Relaxed structures: P4/mbm KAlF4(001) on I-42m Zr3GeO8(001)

1 cell of KAlF4(001) on 1 of Zr3GeO8(001), with [010] along [100]; the film is strained by +0.5% and +0.5% in the plane and +0.0% along its normal. The learned potential PET-MAD placed the film on the substrate, for up to three pairs of terminations. DFT then relaxed up to 6 Å on each side of the interface, with the rest of the substrate held and the rest of the film rigid, and the same atoms of each slab alone.

The interface (6 Al, 24 F, 4 Ge, 6 K, 32 O and 12 Zr atoms), relaxed in r2SCAN+rVV10:
84
Lattice="5.0088 0 0 0 5.0088 0 0 0 53.76" pbc="T T F"
O 1.334 1.342 7.139
O 3.663 3.671 7.138
Ge 2.499 2.505 7.844
Zr 5.003 0.002 8.075
O 3.58 1.425 8.806
O 1.418 3.585 8.807
O 0.961 0.966 9.741
O 4.038 4.044 9.74
Zr 2.501 0.003 10.631
Zr 5.007 2.507 10.63
O 3.478 1.532 11.561
O 1.53 3.48 11.559
O 1.069 1.069 12.323
O 3.94 3.94 12.323
Ge 0 0 13.26
Zr 2.504 2.504 13.26
O 3.94 1.069 14.197
O 1.069 3.94 14.197
O 1.519 1.519 14.922
O 3.49 3.49 14.922
Zr 2.504 0 15.873
Zr 0 2.504 15.873
O 4.023 0.986 16.825
O 0.986 4.023 16.825
O 1.435 1.435 17.55
O 3.573 3.573 17.55
Zr 0 0 18.487
Ge 2.504 2.504 18.487
O 3.573 1.435 19.424
O 1.435 3.573 19.424
O 0.986 0.986 20.149
O 4.023 4.023 20.149
Zr 2.504 0 21.101
Zr 0 2.504 21.101
O 3.481 1.528 22.042
O 1.516 3.493 22.045
O 1.07 1.085 22.798
O 3.924 3.939 22.797
Ge 5 0.008 23.71
Zr 2.497 2.511 23.731
O 3.923 1.085 24.613
O 1.067 3.94 24.615
O 1.501 1.52 25.459
O 3.489 3.509 25.457
Zr 2.496 0.01 26.346
Zr 5.001 2.519 26.345
O 3.878 1.135 27.274
O 1.112 3.901 27.278
K 5.003 0.083 29.617
F 4.848 2.597 30.166
F 2.504 4.962 30.166
F 1.449 1.554 31.812
Al 2.443 0.039 31.933
Al 4.942 2.547 31.933
F 0.903 4.082 31.938
F 3.978 1.007 31.952
F 3.419 3.524 32.076
F 2.384 0.128 33.696
F 0.027 2.501 33.696
K 4.961 0.066 35.003
K 2.457 2.571 35.002
F 2.457 0.066 36.296
F 4.961 2.571 36.296
Al 2.457 0.067 38.063
F 4.002 1.026 38.066
F 1.497 1.612 38.061
Al 4.961 2.571 38.063
F 3.417 3.53 38.065
F 0.911 4.117 38.06
F 2.456 0.066 39.831
F 4.962 2.571 39.831
K 4.961 0.066 41.125
K 2.457 2.571 41.124
F 2.453 0.072 42.431
F 4.947 2.564 42.431
Al 2.446 0.068 44.199
F 3.971 1.049 44.202
F 1.483 1.61 44.196
Al 4.951 2.574 44.199
F 3.41 3.537 44.196
F 0.918 4.101 44.178
F 2.437 0.062 45.969
F 4.957 2.581 45.968
K 2.452 2.568 46.61

The strained slab of P4/mbm KAlF4(001) alone (6 Al, 24 F and 6 K atoms), relaxed in r2SCAN+rVV10:
36
Lattice="5.0088 0 0 0 5.0088 0 0 0 30.24" pbc="T T F"
K 4.972 0.115 6.598
F 4.827 2.626 7.223
F 2.475 4.988 7.222
F 1.428 1.585 8.871
Al 2.418 0.066 8.985
F 3.958 1.029 8.994
Al 4.918 2.574 8.985
F 0.873 4.114 8.987
F 3.39 3.547 9.133
F 2.364 0.153 10.75
F 0 2.525 10.75
K 4.942 0.093 12.055
K 2.438 2.597 12.054
F 2.438 0.093 13.348
F 4.942 2.597 13.348
Al 2.438 0.093 15.115
F 3.983 1.052 15.118
F 1.478 1.638 15.112
Al 4.942 2.597 15.115
F 3.398 3.556 15.117
F 0.892 4.143 15.112
F 2.438 0.093 16.883
F 4.943 2.598 16.883
K 4.942 0.093 18.177
K 2.438 2.597 18.176
F 2.434 0.099 19.483
F 4.928 2.591 19.483
F 1.465 1.637 21.248
F 3.392 3.564 21.248
F 0.9 4.127 21.229
Al 2.427 0.094 21.25
F 3.952 1.075 21.253
Al 4.932 2.6 21.25
F 2.418 0.089 23.02
F 4.938 2.607 23.02
K 2.433 2.594 23.662

The interface (6 Al, 24 F, 4 Ge, 6 K, 32 O and 12 Zr atoms), relaxed in r2SCAN+rVV10:
84
Lattice="5.0088 0 0 0 5.0088 0 0 0 53.76" pbc="T T F"
O 1.163 1.177 7.183
O 3.839 3.853 7.184
Zr 2.498 0.009 8.141
Zr 5.004 2.514 8.141
O 3.505 1.508 9.033
O 1.502 3.511 9.032
O 1.074 1.077 9.859
O 3.936 3.934 9.858
Zr 2.503 2.506 10.745
Ge 0 0 10.77
O 3.93 1.078 11.681
O 1.079 3.932 11.682
O 1.519 1.519 12.425
O 3.49 3.49 12.425
Zr 2.504 0 13.377
Zr 0 2.504 13.377
O 4.023 0.986 14.328
O 0.986 4.023 14.328
O 1.435 1.435 15.053
O 3.573 3.573 15.053
Zr 0 0 15.99
Ge 2.504 2.504 15.99
O 3.573 1.435 16.927
O 1.435 3.573 16.927
O 0.986 0.986 17.652
O 4.023 4.023 17.652
Zr 2.504 0 18.604
Zr 0 2.504 18.604
O 3.49 1.519 19.555
O 1.519 3.49 19.555
O 1.069 1.069 20.28
O 3.94 3.94 20.28
Ge 0 0 21.217
Zr 2.504 2.504 21.217
O 3.932 1.066 22.134
O 1.078 3.942 22.132
O 1.516 1.539 22.924
O 3.479 3.485 22.915
Zr 2.485 4.993 23.829
Zr 0.006 2.521 23.858
O 3.937 1.052 24.736
O 0.863 4.157 24.71
O 1.264 1.581 25.688
O 3.47 3.686 25.672
Zr 4.892 0.11 26.409
Ge 2.384 2.622 26.645
O 3.513 1.423 27.326
O 1.252 3.829 27.319
K 2.355 0.117 29.57
F 2.197 2.622 30.116
F 4.86 4.978 30.101
F 3.808 1.571 31.752
Al 4.801 0.058 31.875
F 1.325 1.025 31.89
Al 2.292 2.566 31.877
F 3.263 4.101 31.885
F 0.768 3.544 32.025
F 4.744 0.15 33.639
F 2.385 2.514 33.639
K 2.313 0.081 34.946
K 4.818 2.585 34.945
F 4.818 0.081 36.239
F 2.313 2.585 36.239
Al 4.817 0.081 38.006
F 1.354 1.04 38.01
F 3.857 1.626 38.004
Al 2.313 2.585 38.006
F 0.768 3.544 38.008
F 3.272 4.131 38.003
F 4.817 0.081 39.774
F 2.314 2.586 39.774
K 2.313 0.081 41.068
K 4.818 2.585 41.067
F 4.814 0.087 42.374
F 2.299 2.579 42.374
Al 4.806 0.082 44.142
F 1.323 1.063 44.145
F 3.844 1.625 44.139
Al 2.303 2.588 44.142
F 0.762 3.552 44.139
F 3.279 4.115 44.121
F 4.798 0.077 45.912
F 2.308 2.595 45.911
K 4.813 2.582 46.553
